Relaxed point defects in LaPt3Ga2 (P6/mmm)

Each is one defect in a periodic cell, named by the atoms that it adds and removes. Nearby atoms may have rearranged, and its site needn't be the most stable one. Unless it was free, the lattice is the bulk crystal's, which may come from another functional.

One Ga vacancy (Ga17La9Pt27), relaxed in r2SCAN:
53
Lattice="-8.4475 -4.8772 0 8.4475 -4.8772 0 0 0 11.9906" pbc="T T T"
La 0 -9.524 0
La -2.616 -4.993 0
La 2.616 -4.993 0
Ga -5.583 -3.279 0
Ga 5.583 -3.279 0
Ga 0 -3.196 0
Ga -2.816 -1.626 0
Ga 2.816 -1.626 0
Pt -4.219 -7.31 2.007
Pt -1.382 -7.301 1.964
Pt 1.382 -7.301 1.964
Pt 4.219 -7.31 2.007
Pt -5.639 -4.875 2.007
Pt 0 -4.907 1.964
Pt 5.639 -4.875 2.007
Pt -1.41 -2.446 2.007
Pt 1.41 -2.446 2.007
Ga -2.785 -8.111 3.981
Ga 2.785 -8.111 3.981
Ga 0 -6.503 3.984
La -2.833 -4.867 3.972
La 2.833 -4.867 3.972
Ga 0 -3.287 3.981
Ga -2.816 -1.626 4.001
Ga 2.816 -1.626 4.001
La 0 -0.02 3.972
Pt -1.407 -7.315 5.995
Pt 1.407 -7.315 5.995
Pt -5.627 -4.873 5.995
Pt 0 -4.878 5.995
Pt 5.627 -4.873 5.995
Pt -4.224 -2.445 5.995
Pt -1.402 -2.436 5.995
Pt 1.402 -2.436 5.995
Pt 4.224 -2.445 5.995
Ga -2.785 -8.111 8.01
Ga 2.785 -8.111 8.01
Ga 0 -6.503 8.006
La -2.833 -4.867 8.019
La 2.833 -4.867 8.019
Ga 0 -3.287 8.01
Ga -2.816 -1.626 7.99
Ga 2.816 -1.626 7.99
La 0 -0.02 8.019
Pt -4.219 -7.31 9.983
Pt -1.382 -7.301 10.026
Pt 1.382 -7.301 10.026
Pt 4.219 -7.31 9.983
Pt -5.639 -4.875 9.983
Pt 0 -4.907 10.026
Pt 5.639 -4.875 9.983
Pt -1.41 -2.446 9.983
Pt 1.41 -2.446 9.983
